Relaxed structures from a DFT study of these cases:
- a 2-atom Bi cluster on bare α-Al2O3(0001)
- a single Bi adatom on bare α-Al2O3(0001)
- a 3-atom Bi cluster on bare α-Al2O3(0001)
- a 4-atom Bi cluster on bare α-Al2O3(0001)
- a 5-atom Bi cluster on bare α-Al2O3(0001)
- a 6-atom Bi cluster on bare α-Al2O3(0001)

They can include metastable forms and reference structures, such as a clean host or a free molecule. Learned potentials proposed many of the starting structures, and made any amorphous part.

A slab (Al56Bi5O84, net moment 1 μB), relaxed in r2SCAN+rVV10 with the first 35 atoms held:
145
Lattice="12.5758 0 0 -6.2879 10.891 0 0 0 25.3" pbc="T T F"
Al 0.001 0 2
Al 8.085 1.556 2
Al 3.594 3.112 2
Al -0.897 4.668 2
Al 7.187 6.224 2
Al 2.696 7.78 2
Al -1.796 9.336 2
O 11.002 0.59 2.137
O 1.299 1.069 2.137
O 3.871 1.453 2.137
O 6.511 2.146 2.137
O 9.383 2.625 2.137
O -0.621 3.009 2.137
O 2.019 3.702 2.137
O 4.892 4.181 2.137
O 7.464 4.565 2.137
O -2.472 5.258 2.137
O 0.401 5.737 2.137
O 2.972 6.121 2.137
O 5.612 6.814 2.137
O -4.091 7.293 2.137
O -1.519 7.677 2.137
O 1.121 8.369 2.137
O 3.994 8.848 2.137
O 6.565 9.233 2.137
O -3.37 9.925 2.137
O -0.498 10.404 2.137
O 2.074 10.789 2.137
Al 5.39 1.038 3.002
Al 0.899 2.593 3.002
Al 8.984 4.149 3.002
Al 4.492 5.705 3.002
Al 0.001 7.261 3.002
Al -4.49 8.817 3.002
Al 3.594 10.373 3.002
Al 2.693 0.521 3.283
Al 10.777 2.07 3.283
Al 6.288 3.633 3.285
Al 1.803 5.18 3.28
Al -2.703 6.743 3.281
Al 5.395 8.298 3.285
Al 0.905 9.861 3.279
O 4.274 0.07 4.277
O 6.785 0.559 4.277
O 9.586 0.926 4.279
O -0.209 1.628 4.277
O 2.299 2.127 4.278
O 5.102 2.486 4.276
O 7.868 3.171 4.281
O 10.379 3.664 4.277
O 0.602 4.069 4.3
O 3.373 4.735 4.277
O 5.896 5.226 4.276
O 8.701 5.598 4.278
O -1.105 6.279 4.289
O 1.401 6.799 4.28
O 4.213 7.155 4.273
O 6.989 7.844 4.273
O -3.065 8.336 4.298
O -0.294 8.713 4.29
O 2.461 9.38 4.294
O 4.988 9.89 4.279
O -4.77 10.269 4.281
Al 8.078 1.552 5.177
Al 3.6 3.119 5.176
Al -0.935 4.644 5.188
Al 7.188 6.225 5.177
Al 2.735 7.764 5.171
Al -1.802 9.373 5.188
Al 6.287 10.889 5.174
Al 0.005 7.263 5.468
Al 5.387 1.056 5.586
Al 0.901 2.593 5.585
Al 8.968 4.141 5.593
Al 4.506 5.701 5.623
Al -4.491 8.807 5.603
Al 3.593 10.38 5.62
O 11.197 0.495 6.44
O 4.704 4.063 6.449
O 5.808 6.719 6.443
O 8.342 0.092 6.462
O 1.123 0.98 6.476
O 3.879 1.658 6.484
O 6.679 2.028 6.489
O 9.197 2.518 6.471
O -0.596 3.248 6.491
O 2.19 3.598 6.47
O 7.471 4.767 6.474
O -2.294 5.132 6.472
O 2.959 6.35 6.452
O 8.318 7.185 6.479
O 3.761 8.744 6.476
O 6.57 9.44 6.461
O -3.171 9.798 6.481
O -0.692 10.318 6.473
O 0.243 5.76 6.568
O -1.424 7.836 6.556
O 1.216 8.213 6.582
Al 2.689 0.528 7.481
Al 10.766 2.041 7.483
Al 6.277 3.65 7.488
Al 1.863 5.17 7.461
Al -2.733 6.716 7.532
Al 5.381 8.288 7.485
Al 0.891 9.894 7.46
Al 6.266 10.873 7.746
Al 8.104 1.543 7.761
Al 3.609 3.145 7.765
Al -0.919 4.652 7.807
Al 7.151 6.218 7.758
Al 2.761 7.795 7.784
Al -1.814 9.355 7.807
Al -0.039 7.261 8.001
O 6.956 0.447 8.636
O 9.614 1.086 8.574
O -0.399 1.519 8.615
O 2.483 2.02 8.62
O 5.111 2.714 8.637
O 7.68 3.061 8.63
O -2.037 3.541 8.642
O 0.643 4.256 8.624
O 3.228 4.687 8.585
O 6.032 5.121 8.588
O 8.679 5.789 8.642
O -1.288 6.209 8.593
O 1.544 6.703 8.649
O 4.24 7.309 8.592
O 6.789 7.751 8.612
O -2.944 8.238 8.636
O -0.25 8.9 8.583
O 5.129 9.78 8.568
O -4.774 10.474 8.614
O -2.198 10.875 8.649
O 2.313 9.333 8.717
Al 5.383 1.063 8.77
Al 0.901 2.585 8.759
Al 8.965 4.134 8.818
Al -4.514 8.824 8.892
Al 4.52 5.695 9.207
Al 3.673 10.418 9.241
Bi 1.482 6.337 10.928
Bi 1.208 9.35 10.902
Bi 5.7 8.355 11.765
Bi 4.194 5.83 11.96
Bi 3.666 10.463 12.047

A slab (Al56Bi5O84, net moment 1 μB), relaxed in r2SCAN+rVV10 with the first 35 atoms held:
145
Lattice="12.5758 0 0 -6.2879 10.891 0 0 0 25.3" pbc="T T F"
Al 0.001 0 2
Al 8.085 1.556 2
Al 3.594 3.112 2
Al -0.897 4.668 2
Al 7.187 6.224 2
Al 2.696 7.78 2
Al -1.796 9.336 2
O 11.002 0.59 2.137
O 1.299 1.069 2.137
O 3.871 1.453 2.137
O 6.511 2.146 2.137
O 9.383 2.625 2.137
O -0.621 3.009 2.137
O 2.019 3.702 2.137
O 4.892 4.181 2.137
O 7.464 4.565 2.137
O -2.472 5.258 2.137
O 0.401 5.737 2.137
O 2.972 6.121 2.137
O 5.612 6.814 2.137
O -4.091 7.293 2.137
O -1.519 7.677 2.137
O 1.121 8.369 2.137
O 3.994 8.848 2.137
O 6.565 9.233 2.137
O -3.37 9.925 2.137
O -0.498 10.404 2.137
O 2.074 10.789 2.137
Al 5.39 1.038 3.002
Al 0.899 2.593 3.002
Al 8.984 4.149 3.002
Al 4.492 5.705 3.002
Al 0.001 7.261 3.002
Al -4.49 8.817 3.002
Al 3.594 10.373 3.002
Al 2.694 0.517 3.289
Al 10.784 2.068 3.284
Al 6.281 3.631 3.279
Al 1.803 5.186 3.287
Al -2.691 6.75 3.28
Al 5.388 8.301 3.285
Al 0.897 9.852 3.286
O 4.28 0.063 4.278
O 6.788 0.554 4.279
O 9.585 0.954 4.299
O -0.215 1.622 4.282
O 2.304 2.12 4.287
O 5.106 2.484 4.276
O 7.876 3.166 4.284
O 10.39 3.681 4.286
O 0.621 4.045 4.283
O 3.386 4.728 4.28
O 5.915 5.218 4.287
O 8.689 5.595 4.271
O -1.126 6.268 4.301
O 1.392 6.783 4.281
O 4.205 7.155 4.278
O 6.973 7.854 4.266
O -3.089 8.335 4.278
O -0.295 8.706 4.283
O 2.476 9.402 4.285
O 4.985 9.909 4.275
O -4.777 10.274 4.279
Al 0 0 5.181
Al 8.056 1.538 5.192
Al 3.605 3.11 5.185
Al -0.863 4.651 5.194
Al 7.183 6.263 5.155
Al 2.695 7.776 5.177
Al -1.805 9.338 5.182
Al 8.985 4.152 5.468
Al 5.375 1.028 5.588
Al 0.915 2.587 5.596
Al 4.49 5.699 5.614
Al -0.005 7.26 5.588
Al -4.493 8.83 5.621
Al 3.598 10.378 5.592
O 5.817 6.692 6.431
O 8.303 7.167 6.441
O 6.55 9.454 6.443
O 8.375 0.127 6.487
O 11.17 0.489 6.49
O 1.117 0.976 6.483
O 3.884 1.654 6.495
O 6.68 2.019 6.474
O 9.199 2.623 6.546
O -0.598 3.224 6.477
O 2.201 3.597 6.494
O 4.717 4.06 6.457
O 7.567 4.723 6.549
O 0.187 5.642 6.502
O 2.963 6.334 6.458
O -1.516 7.875 6.484
O 1.283 8.254 6.482
O 3.808 8.756 6.476
O -3.178 9.82 6.457
O -0.685 10.309 6.487
O -2.393 5.111 6.555
Al 2.683 0.498 7.494
Al 10.816 2.061 7.526
Al 6.261 3.619 7.484
Al 1.831 5.19 7.503
Al -2.716 6.799 7.477
Al 5.406 8.292 7.472
Al 0.884 9.841 7.481
Al 7.155 6.266 7.74
Al 8.065 1.54 7.808
Al 3.598 3.134 7.774
Al -0.88 4.659 7.808
Al 2.715 7.761 7.755
Al -1.842 9.328 7.775
Al -6.265 10.86 7.767
Al 8.985 4.106 8.017
O 6.948 0.432 8.644
O 9.604 1.123 8.626
O -0.376 1.508 8.64
O 2.488 2.007 8.635
O 5.114 2.689 8.644
O 7.684 3.102 8.593
O -2.043 3.563 8.59
O 0.643 4.245 8.649
O 3.244 4.669 8.634
O 6.034 5.132 8.551
O 8.696 5.762 8.629
O -1.315 6.204 8.636
O 1.575 6.672 8.628
O 4.233 7.335 8.59
O 6.811 7.78 8.557
O -2.983 8.23 8.612
O -0.301 8.917 8.623
O 2.291 9.292 8.616
O 5.169 9.773 8.628
O -4.756 10.436 8.602
O -2.212 10.848 8.642
Al 0.001 7.265 8.746
Al 5.371 1.022 8.751
Al 0.914 2.583 8.801
Al 3.595 10.356 8.759
Al 4.517 5.726 9.117
Al -4.527 8.822 9.185
Bi 8.998 5.747 10.951
Bi 6.469 4.193 11.272
Bi 4.986 6.856 11.947
Bi 7.696 8.247 11.929
Bi 6.571 5.392 14.005

A slab (Al56Bi5O84, net moment 1 μB), relaxed in r2SCAN+rVV10 with the first 35 atoms held:
145
Lattice="12.5758 0 0 -6.2879 10.891 0 0 0 25.3" pbc="T T F"
Al 0.001 0 2
Al 8.085 1.556 2
Al 3.594 3.112 2
Al -0.897 4.668 2
Al 7.187 6.224 2
Al 2.696 7.78 2
Al -1.796 9.336 2
O 11.002 0.59 2.137
O 1.299 1.069 2.137
O 3.871 1.453 2.137
O 6.511 2.146 2.137
O 9.383 2.625 2.137
O -0.621 3.009 2.137
O 2.019 3.702 2.137
O 4.892 4.181 2.137
O 7.464 4.565 2.137
O -2.472 5.258 2.137
O 0.401 5.737 2.137
O 2.972 6.121 2.137
O 5.612 6.814 2.137
O -4.091 7.293 2.137
O -1.519 7.677 2.137
O 1.121 8.369 2.137
O 3.994 8.848 2.137
O 6.565 9.233 2.137
O -3.37 9.925 2.137
O -0.498 10.404 2.137
O 2.074 10.789 2.137
Al 5.39 1.038 3.002
Al 0.899 2.593 3.002
Al 8.984 4.149 3.002
Al 4.492 5.705 3.002
Al 0.001 7.261 3.002
Al -4.49 8.817 3.002
Al 3.594 10.373 3.002
Al 2.689 0.518 3.281
Al 10.783 2.076 3.285
Al 6.294 3.638 3.277
Al 1.796 5.191 3.284
Al -2.696 6.74 3.284
Al 5.389 8.296 3.286
Al 0.902 9.847 3.282
O 4.282 0.059 4.288
O 6.796 0.568 4.281
O 9.604 0.93 4.279
O -0.204 1.615 4.286
O 2.321 2.108 4.301
O 5.092 2.482 4.278
O 7.862 3.157 4.288
O 10.384 3.666 4.285
O 0.617 4.041 4.285
O 3.372 4.738 4.274
O 5.887 5.224 4.269
O 8.694 5.596 4.272
O -1.108 6.294 4.278
O 1.393 6.795 4.276
O 4.201 7.161 4.278
O 6.975 7.845 4.273
O -3.093 8.337 4.277
O -0.295 8.735 4.3
O 2.479 9.4 4.282
O 4.996 9.897 4.285
O -4.775 10.27 4.282
Al 8.117 1.545 5.179
Al 3.59 3.15 5.175
Al -0.895 4.673 5.178
Al 7.18 6.222 5.163
Al 2.691 7.779 5.184
Al -1.826 9.319 5.192
Al -6.283 10.885 5.185
Al 5.397 1.041 5.474
Al 0.9 2.586 5.595
Al 8.989 4.153 5.608
Al 4.488 5.724 5.614
Al 0.005 7.266 5.592
Al -4.503 8.806 5.594
Al 3.604 10.362 5.592
O 4.697 4.059 6.439
O 7.459 4.766 6.437
O -2.278 5.155 6.447
O 5.805 6.709 6.443
O 8.383 0.106 6.475
O 11.174 0.48 6.491
O 1.125 0.969 6.496
O 6.624 2.014 6.521
O 9.162 2.518 6.488
O -0.611 3.211 6.479
O 2.215 3.566 6.48
O 0.222 5.646 6.484
O 2.96 6.339 6.452
O 8.303 7.184 6.465
O -1.506 7.904 6.486
O 1.29 8.267 6.489
O 3.81 8.75 6.484
O 6.571 9.439 6.482
O -3.2 9.798 6.474
O -0.676 10.406 6.547
O 3.983 1.608 6.581
Al 6.276 3.694 7.404
Al 2.675 0.486 7.535
Al 10.769 2.089 7.494
Al 1.822 5.194 7.49
Al -2.715 6.708 7.465
Al 5.385 8.261 7.487
Al 0.932 9.841 7.521
Al 7.175 6.203 7.742
Al 8.101 1.56 7.776
Al 3.597 3.152 7.795
Al -0.914 4.662 7.756
Al 2.724 7.75 7.774
Al -1.824 9.303 7.807
Al 6.277 10.881 7.766
Al 5.363 0.977 8.039
O 6.938 0.473 8.583
O -0.404 1.523 8.633
O 2.477 2.015 8.632
O 5.167 2.649 8.611
O -2.061 3.569 8.589
O 0.621 4.251 8.618
O 3.237 4.677 8.597
O 6.027 5.108 8.557
O 8.697 5.758 8.578
O -1.309 6.188 8.626
O 1.58 6.666 8.635
O 4.234 7.317 8.606
O 6.785 7.722 8.621
O -2.946 8.194 8.634
O -0.277 8.903 8.624
O 2.311 9.289 8.641
O 5.17 9.767 8.634
O -2.2 10.849 8.605
O 9.601 1.137 8.656
O 7.668 3.114 8.667
O -4.787 10.455 8.652
Al 0.896 2.594 8.776
Al 0.003 7.245 8.76
Al -4.514 8.797 8.842
Al 3.602 10.364 8.783
Al 9.007 4.17 9.168
Al 4.514 5.713 9.186
Bi 6.353 2.784 10.709
Bi -3.619 6.79 11.626
Bi 4.492 4.804 11.806
Bi 9.171 3.843 11.972
Bi 6.953 5.482 13.357

A slab (Al56Bi5O84, net moment 1 μB), relaxed in r2SCAN+rVV10 with the first 35 atoms held:
145
Lattice="12.5758 0 0 -6.2879 10.891 0 0 0 25.3" pbc="T T F"
Al 0.001 0 2
Al 8.085 1.556 2
Al 3.594 3.112 2
Al -0.897 4.668 2
Al 7.187 6.224 2
Al 2.696 7.78 2
Al -1.796 9.336 2
O 11.002 0.59 2.137
O 1.299 1.069 2.137
O 3.871 1.453 2.137
O 6.511 2.146 2.137
O 9.383 2.625 2.137
O -0.621 3.009 2.137
O 2.019 3.702 2.137
O 4.892 4.181 2.137
O 7.464 4.565 2.137
O -2.472 5.258 2.137
O 0.401 5.737 2.137
O 2.972 6.121 2.137
O 5.612 6.814 2.137
O -4.091 7.293 2.137
O -1.519 7.677 2.137
O 1.121 8.369 2.137
O 3.994 8.848 2.137
O 6.565 9.233 2.137
O -3.37 9.925 2.137
O -0.498 10.404 2.137
O 2.074 10.789 2.137
Al 5.39 1.038 3.002
Al 0.899 2.593 3.002
Al 8.984 4.149 3.002
Al 4.492 5.705 3.002
Al 0.001 7.261 3.002
Al -4.49 8.817 3.002
Al 3.594 10.373 3.002
Al 2.695 0.521 3.287
Al 10.785 2.068 3.282
Al 6.28 3.631 3.284
Al 1.802 5.186 3.286
Al -2.688 6.749 3.281
Al 5.388 8.301 3.285
Al 0.896 9.849 3.285
O 4.274 0.059 4.281
O 6.787 0.552 4.278
O 9.585 0.958 4.302
O -0.22 1.622 4.278
O 2.304 2.114 4.276
O 5.108 2.486 4.278
O 7.877 3.167 4.291
O 10.383 3.687 4.281
O 0.62 4.043 4.273
O 3.396 4.732 4.273
O 5.919 5.224 4.299
O 8.689 5.602 4.292
O -1.132 6.269 4.295
O 1.394 6.779 4.279
O 4.213 7.157 4.282
O 6.969 7.85 4.277
O -3.095 8.338 4.277
O -0.295 8.706 4.279
O 2.486 9.407 4.278
O 4.994 9.906 4.28
O -4.779 10.265 4.277
Al 0.007 0.007 5.177
Al 8.048 1.532 5.189
Al 3.596 3.113 5.176
Al -0.858 4.653 5.171
Al 7.18 6.263 5.189
Al 2.694 7.777 5.173
Al -1.803 9.33 5.177
Al 8.987 4.153 5.471
Al 5.376 1.029 5.594
Al 0.913 2.589 5.624
Al 4.492 5.695 5.608
Al 0.001 7.269 5.621
Al -4.494 8.835 5.588
Al 3.596 10.373 5.587
O 1.112 0.95 6.449
O 2.215 3.608 6.442
O 1.316 8.275 6.44
O 8.387 0.136 6.493
O 11.173 0.485 6.473
O 3.879 1.655 6.474
O 6.689 2.02 6.474
O -0.634 3.237 6.453
O 4.725 4.071 6.478
O 0.169 5.632 6.476
O 2.976 6.329 6.46
O 5.813 6.687 6.482
O 8.29 7.206 6.475
O -1.539 7.872 6.463
O 3.818 8.759 6.479
O 6.574 9.437 6.487
O -3.201 9.808 6.49
O -0.683 10.299 6.471
O 9.225 2.648 6.572
O 7.557 4.724 6.562
O -2.377 5.101 6.583
Al 2.685 0.538 7.488
Al 10.847 2.059 7.464
Al 6.248 3.606 7.536
Al 1.789 5.176 7.482
Al -2.7 6.782 7.463
Al 5.383 8.305 7.482
Al 0.886 9.82 7.483
Al 2.674 7.76 7.745
Al 0.016 0.032 7.766
Al 8.063 1.542 7.809
Al 3.56 3.106 7.755
Al -0.832 4.683 7.784
Al 7.166 6.241 7.81
Al -1.777 9.323 7.76
Al 8.943 4.148 8.006
O 6.947 0.429 8.644
O 9.626 1.144 8.626
O -0.364 1.574 8.589
O 2.44 2.01 8.586
O 5.085 2.677 8.644
O 7.694 3.097 8.597
O 0.648 4.197 8.59
O 3.196 4.64 8.608
O 6.032 5.129 8.641
O 8.733 5.787 8.587
O 1.536 6.668 8.569
O 4.208 7.358 8.616
O -2.924 8.226 8.639
O -0.267 8.866 8.573
O 2.296 9.297 8.616
O 5.177 9.799 8.622
O -4.769 10.493 8.639
O -2.2 10.841 8.631
O -2.047 3.592 8.651
O -1.279 6.222 8.713
O 6.785 7.762 8.652
Al 5.372 1.022 8.818
Al -4.498 8.841 8.771
Al 3.595 10.364 8.757
Al 4.463 5.712 8.924
Al 0.93 2.584 9.203
Al 0.077 7.307 9.236
Bi 10.486 3.226 10.932
Bi -2.386 6.238 10.906
Bi 2.128 5.28 11.726
Bi 0.631 2.744 11.959
Bi 0.071 7.368 12.045

A slab (Al56Bi5O84, net moment 1 μB), relaxed in r2SCAN+rVV10 with the first 35 atoms held:
145
Lattice="12.5758 0 0 -6.2879 10.891 0 0 0 25.3" pbc="T T F"
Al 0.001 0 2
Al 8.085 1.556 2
Al 3.594 3.112 2
Al -0.897 4.668 2
Al 7.187 6.224 2
Al 2.696 7.78 2
Al -1.796 9.336 2
O 11.002 0.59 2.137
O 1.299 1.069 2.137
O 3.871 1.453 2.137
O 6.511 2.146 2.137
O 9.383 2.625 2.137
O -0.621 3.009 2.137
O 2.019 3.702 2.137
O 4.892 4.181 2.137
O 7.464 4.565 2.137
O -2.472 5.258 2.137
O 0.401 5.737 2.137
O 2.972 6.121 2.137
O 5.612 6.814 2.137
O -4.091 7.293 2.137
O -1.519 7.677 2.137
O 1.121 8.369 2.137
O 3.994 8.848 2.137
O 6.565 9.233 2.137
O -3.37 9.925 2.137
O -0.498 10.404 2.137
O 2.074 10.789 2.137
Al 5.39 1.038 3.002
Al 0.899 2.593 3.002
Al 8.984 4.149 3.002
Al 4.492 5.705 3.002
Al 0.001 7.261 3.002
Al -4.49 8.817 3.002
Al 3.594 10.373 3.002
Al 2.694 0.517 3.29
Al 10.784 2.067 3.284
Al 6.281 3.631 3.28
Al 1.803 5.186 3.287
Al -2.691 6.751 3.281
Al 5.388 8.301 3.285
Al 0.897 9.852 3.286
O 4.28 0.063 4.278
O 6.788 0.554 4.28
O 9.584 0.954 4.3
O -0.216 1.622 4.282
O 2.304 2.119 4.289
O 5.106 2.484 4.277
O 7.875 3.166 4.285
O 10.39 3.682 4.288
O 0.621 4.046 4.283
O 3.386 4.727 4.281
O 5.916 5.218 4.287
O 8.689 5.595 4.272
O -1.126 6.267 4.302
O 1.392 6.783 4.282
O 4.205 7.156 4.278
O 6.973 7.854 4.266
O -3.088 8.335 4.279
O -0.295 8.707 4.283
O 2.476 9.402 4.285
O 4.985 9.909 4.276
O -4.777 10.274 4.279
Al 0 0.001 5.183
Al 8.055 1.537 5.193
Al 3.605 3.11 5.186
Al -0.863 4.651 5.195
Al 7.183 6.263 5.154
Al 2.695 7.776 5.178
Al -1.805 9.338 5.182
Al 8.985 4.152 5.469
Al 5.374 1.028 5.59
Al 0.916 2.587 5.598
Al 4.489 5.699 5.616
Al -0.004 7.26 5.588
Al -4.494 8.83 5.624
Al 3.598 10.378 5.593
O 5.818 6.692 6.43
O 8.303 7.165 6.444
O 6.549 9.453 6.445
O 8.375 0.126 6.489
O 11.17 0.489 6.492
O 1.116 0.976 6.486
O 3.884 1.654 6.497
O 6.679 2.019 6.477
O 9.2 2.622 6.548
O -0.598 3.224 6.478
O 2.201 3.596 6.497
O 4.717 4.06 6.458
O 0.186 5.642 6.504
O 2.962 6.333 6.457
O -1.515 7.875 6.485
O 1.283 8.254 6.484
O 3.807 8.756 6.476
O -3.178 9.82 6.457
O -0.685 10.309 6.489
O 7.57 4.721 6.555
O -2.396 5.112 6.559
Al 2.683 0.497 7.498
Al 10.816 2.059 7.529
Al 6.259 3.619 7.489
Al 1.834 5.19 7.507
Al -2.715 6.802 7.475
Al 5.405 8.291 7.474
Al 0.884 9.841 7.483
Al 7.151 6.267 7.74
Al 8.064 1.539 7.811
Al 3.598 3.135 7.777
Al -0.879 4.658 7.809
Al 2.717 7.76 7.757
Al -1.843 9.329 7.777
Al -6.264 10.858 7.771
Al 8.982 4.102 8.015
O 6.949 0.43 8.648
O 9.605 1.123 8.629
O -0.377 1.507 8.644
O 2.487 2.006 8.639
O 5.114 2.689 8.646
O 7.685 3.1 8.598
O -2.044 3.563 8.592
O 3.245 4.67 8.639
O 6.035 5.133 8.554
O 8.693 5.759 8.641
O -1.317 6.204 8.638
O 1.576 6.671 8.631
O 4.235 7.332 8.586
O 6.812 7.78 8.561
O -2.984 8.228 8.612
O -0.302 8.917 8.626
O 2.291 9.29 8.619
O 5.168 9.771 8.632
O -4.756 10.434 8.607
O -2.212 10.848 8.647
O 0.643 4.245 8.653
Al 0 7.264 8.745
Al 5.371 1.022 8.756
Al 0.914 2.582 8.807
Al 3.594 10.355 8.765
Al 4.52 5.726 9.135
Al -4.527 8.821 9.199
Bi 9.036 5.739 10.917
Bi 6.462 4.221 11.308
Bi 4.973 6.903 11.899
Bi 7.726 8.215 11.926
Bi 6.3 5.356 14.061

A slab (Al56Bi5O84, net moment 1 μB), relaxed in r2SCAN+rVV10 with the first 35 atoms held:
145
Lattice="12.5758 0 0 -6.2879 10.891 0 0 0 25.3" pbc="T T F"
Al 0.001 0 2
Al 8.085 1.556 2
Al 3.594 3.112 2
Al -0.897 4.668 2
Al 7.187 6.224 2
Al 2.696 7.78 2
Al -1.796 9.336 2
O 11.002 0.59 2.137
O 1.299 1.069 2.137
O 3.871 1.453 2.137
O 6.511 2.146 2.137
O 9.383 2.625 2.137
O -0.621 3.009 2.137
O 2.019 3.702 2.137
O 4.892 4.181 2.137
O 7.464 4.565 2.137
O -2.472 5.258 2.137
O 0.401 5.737 2.137
O 2.972 6.121 2.137
O 5.612 6.814 2.137
O -4.091 7.293 2.137
O -1.519 7.677 2.137
O 1.121 8.369 2.137
O 3.994 8.848 2.137
O 6.565 9.233 2.137
O -3.37 9.925 2.137
O -0.498 10.404 2.137
O 2.074 10.789 2.137
Al 5.39 1.038 3.002
Al 0.899 2.593 3.002
Al 8.984 4.149 3.002
Al 4.492 5.705 3.002
Al 0.001 7.261 3.002
Al -4.49 8.817 3.002
Al 3.594 10.373 3.002
Al 2.694 0.518 3.289
Al 10.784 2.066 3.284
Al 6.28 3.632 3.281
Al 1.804 5.186 3.287
Al -2.691 6.751 3.279
Al 5.388 8.301 3.286
Al 0.898 9.851 3.285
O 4.28 0.064 4.277
O 6.787 0.554 4.28
O 9.585 0.956 4.301
O -0.215 1.622 4.283
O 2.305 2.117 4.287
O 5.107 2.483 4.278
O 7.875 3.166 4.287
O 10.389 3.68 4.287
O 0.62 4.046 4.283
O 3.387 4.727 4.28
O 5.919 5.218 4.292
O 8.686 5.594 4.274
O -1.125 6.266 4.3
O 1.391 6.783 4.281
O 4.21 7.155 4.278
O 6.972 7.855 4.267
O -3.088 8.334 4.277
O -0.294 8.708 4.28
O 2.476 9.402 4.285
O 4.985 9.909 4.277
O -4.779 10.274 4.28
Al 12.575 -0.001 5.185
Al 8.054 1.534 5.191
Al 3.604 3.111 5.186
Al -0.863 4.651 5.191
Al 7.18 6.269 5.163
Al 2.7 7.776 5.181
Al -1.805 9.34 5.174
Al 8.982 4.152 5.46
Al 5.376 1.03 5.589
Al 0.915 2.584 5.597
Al 4.491 5.7 5.625
Al 0.003 7.261 5.582
Al -4.497 8.832 5.623
Al 3.6 10.375 5.597
O 2.96 6.335 6.447
O 5.824 6.686 6.445
O 8.295 7.167 6.442
O -3.176 9.821 6.449
O 8.374 0.129 6.486
O 11.171 0.491 6.491
O 1.117 0.973 6.486
O 3.889 1.652 6.502
O 6.681 2.022 6.483
O -0.6 3.224 6.478
O 2.199 3.591 6.486
O 4.723 4.056 6.456
O -2.391 5.113 6.547
O 0.183 5.644 6.508
O -1.509 7.871 6.473
O 1.283 8.255 6.483
O 3.809 8.755 6.476
O 6.55 9.449 6.453
O -0.682 10.31 6.486
O 9.199 2.629 6.556
O 7.577 4.715 6.571
Al -2.719 6.803 7.441
Al 2.682 0.494 7.497
Al 10.819 2.056 7.533
Al 6.249 3.631 7.501
Al 1.843 5.187 7.502
Al 5.404 8.285 7.499
Al 0.89 9.837 7.481
Al 8.063 1.532 7.807
Al 3.6 3.136 7.777
Al -0.875 4.653 7.803
Al 7.141 6.265 7.772
Al 2.729 7.754 7.762
Al -1.837 9.33 7.762
Al -6.265 10.855 7.774
Al 8.981 4.102 7.98
O 6.948 0.43 8.649
O 9.603 1.119 8.633
O -0.375 1.51 8.645
O 2.49 2.003 8.638
O 7.689 3.1 8.604
O -2.05 3.57 8.589
O 3.245 4.673 8.597
O 6.032 5.131 8.593
O 8.716 5.759 8.623
O 1.578 6.668 8.626
O 4.242 7.322 8.583
O 6.818 7.779 8.6
O -2.981 8.224 8.568
O -0.303 8.916 8.619
O 2.292 9.289 8.616
O 5.168 9.775 8.636
O -4.756 10.429 8.609
O -2.216 10.839 8.645
Al 5.366 1.015 8.742
O 5.117 2.686 8.659
O 0.64 4.244 8.655
O -1.319 6.2 8.651
Al 0.006 7.265 8.723
Al 0.919 2.582 8.808
Al 3.593 10.351 8.79
Al 4.497 5.726 9.211
Al -4.506 8.818 9.197
Bi -3.223 5.767 10.833
Bi 6.895 3.857 11.211
Bi -3.956 8.399 11.898
Bi 4.446 5.327 11.968
Bi 6.931 6.317 13.25
